Relaxed structures from a DFT study of the gas-phase protolysis NbCl5 + HN(CH3)2 → Nb(N(CH3)2)Cl4 + HCl

They can include metastable forms and fragments. Learned potentials proposed many of the starting structures.

The reactants' complex (2 C, 5 Cl, 7 H, 1 N and 1 Nb atoms, singlet), relaxed in ωB97X-D3(BJ):
16
pbc="F F F"
Nb -0.22 0.537 1.745
Cl 1.778 1.692 1.416
Cl -1.37 2.342 0.819
Cl 0.986 -1.393 2.127
Cl -2.121 -0.756 1.534
Cl -0.504 1.145 3.897
C -1.046 -0.236 -1.383
H -1.343 -1.263 -1.141
H -1.878 0.439 -1.15
H -0.805 -0.171 -2.456
N 0.136 0.13 -0.572
H 0.383 1.085 -0.82
C 1.287 -0.724 -0.938
H 1.486 -0.651 -2.019
H 1.056 -1.766 -0.682
H 2.175 -0.41 -0.377
